Relaxed crystal structures

V2SiS4 (Pnma), relaxed in r2SCAN+rVV10:
{"group": "Pnma", "cell": {"a": 12.358, "b": 7.08, "c": 5.838}, "sites": [["V", "4a", 0, 0, 0], ["V", "4c", 0.2367, 0.25, 0.5052], ["Si", "4c", 0.4121, 0.25, 0.0911], ["S", "4c", 0.4094, 0.25, 0.7273], ["S", "4c", 0.5709, 0.25, 0.2379], ["S", "8d", 0.3339, 0.0137, 0.2512]]}

Li3AlVS4 (P21/m), relaxed in r2SCAN+rVV10:
{"group": "P2_1/m", "cell": {"a": 6.686, "b": 7.584, "c": 6.194, "beta": 94.47}, "sites": [["V", "2e", 0.4972, 0.25, 0.0183], ["Al", "2e", 0.8379, 0.25, 0.6661], ["Li", "2e", 0.1046, 0.25, 0.1504], ["Li", "4f", 0.3271, 0.0258, 0.6092], ["S", "2e", 0.7986, 0.25, 0.3011], ["S", "2e", 0.1614, 0.25, 0.7693], ["S", "4f", 0.6595, 0.0172, 0.7827]]}

Li3AlVS4 (P21/m), relaxed in r2SCAN+rVV10:
{"group": "P2_1/m", "cell": {"a": 6.512, "b": 7.739, "c": 6.1, "beta": 91.59}, "sites": [["V", "2e", 0.4856, 0.25, 0.026], ["Al", "2e", 0.83, 0.25, 0.6413], ["Li", "2a", 0, 0, 0], ["Li", "4f", 0.3198, 0.0267, 0.6152], ["S", "2e", 0.8139, 0.25, 0.2747], ["S", "2e", 0.1478, 0.25, 0.783], ["S", "4f", 0.6563, 0.0233, 0.7787]]}

MgVS2 (R-3m), relaxed in r2SCAN+rVV10:
{"group": "R-3m", "cell": {"a": 3.599, "c": 17.843}, "sites": [["V", "3a", 0, 0, 0], ["Mg", "3b", 0, 0, 0.5], ["S", "6c", 0, 0, 0.2518]]}

Li2V7Si4S16 (P1), relaxed in r2SCAN+rVV10:
{"group": "P1", "cell": {"a": 5.865, "b": 7.183, "c": 12.388, "alpha": 89.63, "beta": 89.86, "gamma": 89.74}, "sites": [["Li", "1a", 0, 0, 0], ["Li", "1a", 0.1275, 0.082, 0.8007], ["V", "1a", 0.1172, 0.3117, 0.1107], ["V", "1a", 0.1167, 0.5483, 0.84], ["V", "1a", 0.1185, 0.8009, 0.5803], ["V", "1a", 0.6016, 0.7953, 0.0795], ["V", "1a", 0.6107, 0.0503, 0.3463], ["V", "1a", 0.614, 0.5635, 0.3428], ["V", "1a", 0.6222, 0.3044, 0.5997], ["Si", "1a", 0.0239, 0.8015, 0.2579], ["Si", "1a", 0.2039, 0.3072, 0.4309], ["Si", "1a", 0.53, 0.3064, 0.929], ["Si", "1a", 0.6942, 0.7978, 0.7483], ["S", "1a", 0.3356, 0.8043, 0.7523], ["S", "1a", 0.3561, 0.0713, 0.5093], ["S", "1a", 0.3624, 0.5371, 0.0091], ["S", "1a", 0.3616, 0.541, 0.5078], ["S", "1a", 0.3629, 0.3087, 0.2743], ["S", "1a", 0.3821, 0.0775, 0.0163], ["S", "1a", 0.3857, 0.8079, 0.2529], ["S", "1a", 0.3962, 0.3182, 0.7703], ["S", "1a", 0.8289, 0.772, 0.9086], ["S", "1a", 0.8408, 0.3059, 0.4274], ["S", "1a", 0.8462, 0.0282, 0.6667], ["S", "1a", 0.8649, 0.0373, 0.1795], ["S", "1a", 0.8658, 0.5645, 0.673], ["S", "1a", 0.8683, 0.571, 0.1771], ["S", "1a", 0.8761, 0.8043, 0.4152], ["S", "1a", 0.8928, 0.2947, 0.9339]]}

LiVSiS3 (P-31m), relaxed in r2SCAN+rVV10:
{"group": "P-31m", "cell": {"a": 6.043, "c": 6.541}, "sites": [["V", "2c", "1/3", "2/3", 0], ["Li", "2d", "1/3", "2/3", 0.5], ["Si", "2e", 0, 0, 0.1722], ["S", "6k", 0.344, 0, 0.2458]]}

Li2V7Si4S16 (P1), relaxed in r2SCAN+rVV10:
{"group": "P1", "cell": {"a": 5.848, "b": 7.159, "c": 12.557, "alpha": 90.19, "beta": 90.63, "gamma": 90.15}, "sites": [["Li", "1a", 0.99, 0.05, 0.022], ["Li", "1a", 0.1271, 0.3733, 0.113], ["V", "1a", 0.1221, 0.0649, 0.8248], ["V", "1a", 0.1192, 0.565, 0.8362], ["V", "1a", 0.1155, 0.8224, 0.5754], ["V", "1a", 0.6045, 0.819, 0.076], ["V", "1a", 0.6007, 0.0748, 0.3472], ["V", "1a", 0.6028, 0.5828, 0.3399], ["V", "1a", 0.6151, 0.3244, 0.6007], ["Si", "1a", 0.0083, 0.8239, 0.2562], ["Si", "1a", 0.1977, 0.3272, 0.4283], ["Si", "1a", 0.5274, 0.3211, 0.9202], ["Si", "1a", 0.7059, 0.8203, 0.7471], ["S", "1a", 0.343, 0.8132, 0.7443], ["S", "1a", 0.3514, 0.0918, 0.5079], ["S", "1a", 0.378, 0.5569, -0.0038], ["S", "1a", 0.3621, 0.5618, 0.5053], ["S", "1a", 0.3464, 0.3247, 0.2751], ["S", "1a", 0.3798, 0.0765, -0.0092], ["S", "1a", 0.3723, 0.8292, 0.2482], ["S", "1a", 0.3751, 0.3195, 0.7633], ["S", "1a", 0.8576, 0.8119, 0.9053], ["S", "1a", 0.8333, 0.3305, 0.4307], ["S", "1a", 0.8559, 0.0549, 0.6687], ["S", "1a", 0.8424, 0.0596, 0.1844], ["S", "1a", 0.8668, 0.5855, 0.6728], ["S", "1a", 0.8521, 0.5936, 0.1766], ["S", "1a", 0.8683, 0.8271, 0.4131], ["S", "1a", 0.8906, 0.315, 0.9246]]}

Al2VS4 (Pnma), relaxed in r2SCAN+rVV10:
{"group": "Pnma", "cell": {"a": 12.295, "b": 7.145, "c": 5.849}, "sites": [["Al", "4a", 0, 0, 0], ["V", "4c", 0.237, 0.25, 0.5001], ["Al", "4c", 0.4109, 0.25, 0.0882], ["S", "4c", 0.4135, 0.25, 0.707], ["S", "4c", 0.5749, 0.25, 0.2625], ["S", "8d", 0.3369, 0.0023, 0.2611]]}

LiAl7V5S16 (P1), relaxed in r2SCAN+rVV10:
{"group": "P1", "cell": {"a": 12.455, "b": 7.183, "c": 5.87, "alpha": 90.08, "beta": 90.03, "gamma": 89.98}, "sites": [["Li", "1a", 0.3199, 0.9505, 0.6256], ["V", "1a", 0.5123, -0.0056, 0.4943], ["V", "1a", 0.2323, 0.2621, 0.4903], ["V", "1a", 0.2602, 0.7426, 0.0035], ["V", "1a", 0.7609, 0.7508, 0.5028], ["V", "1a", 0.7388, 0.2523, 0.001], ["Al", "1a", -0.0078, -0.0016, 0.009], ["Al", "1a", -0.0034, 0.5, 0.0025], ["Al", "1a", 0.5048, 0.492, 0.493], ["Al", "1a", 0.4141, 0.2519, 0.0832], ["Al", "1a", 0.0813, 0.7481, 0.588], ["Al", "1a", 0.5952, 0.7471, 0.9117], ["Al", "1a", 0.9092, 0.253, 0.415], ["S", "1a", 0.4103, 0.2462, 0.702], ["S", "1a", 0.0843, 0.7505, 0.2071], ["S", "1a", 0.5907, 0.7359, 0.2883], ["S", "1a", 0.9133, 0.2502, 0.7956], ["S", "1a", 0.5763, 0.2526, 0.2508], ["S", "1a", 0.9219, 0.7499, 0.7668], ["S", "1a", 0.4303, 0.728, 0.7502], ["S", "1a", 0.0712, 0.2514, 0.2368], ["S", "1a", 0.3335, 0.0044, 0.2424], ["S", "1a", 0.3367, 0.4956, 0.2602], ["S", "1a", 0.1538, 1, 0.7566], ["S", "1a", 0.1592, 0.5053, 0.7595], ["S", "1a", 0.6704, 0.995, 0.7518], ["S", "1a", 0.6649, 0.498, 0.7338], ["S", "1a", 0.8357, 0.005, 0.2461], ["S", "1a", 0.8375, 0.4998, 0.2417]]}

Li2V7Si4S16 (Pm), relaxed in r2SCAN+rVV10:
{"group": "Pm", "cell": {"a": 5.852, "b": 7.117, "c": 12.455, "beta": 90.03}, "sites": [["Li", "1b", 0.63, 0.5, 0.088], ["Li", "1b", 0.1273, 0.5, 0.0641], ["V", "2c", 0.1261, 0.7544, 0.8481], ["V", "1b", 0.1329, 0.5, 0.5883], ["V", "1a", 0.1262, 0, 0.1173], ["V", "2c", 0.6253, 0.7474, 0.3511], ["V", "1a", 0.6315, 0, 0.6115], ["Si", "1b", 0.0351, 0.5, 0.2757], ["Si", "1a", 0.2167, 0, 0.4371], ["Si", "1a", 0.5339, 0, 0.9351], ["Si", "1b", 0.7188, 0.5, 0.7584], ["S", "1b", 0.3552, 0.5, 0.7596], ["S", "2c", 0.3756, 0.7647, 0.5157], ["S", "2c", 0.3777, 0.7688, 0.0153], ["S", "1a", 0.3709, 0, 0.2807], ["S", "1b", 0.3937, 0.5, 0.2615], ["S", "1a", 0.3901, 0, 0.7772], ["S", "1b", 0.8621, 0.5, 0.9157], ["S", "1a", 0.8532, 0, 0.44], ["S", "2c", 0.8777, 0.7371, 0.683], ["S", "2c", 0.8901, 0.7337, 0.19], ["S", "1b", 0.8782, 0.5, 0.4293], ["S", "1a", 0.897, 0, 0.9425]]}
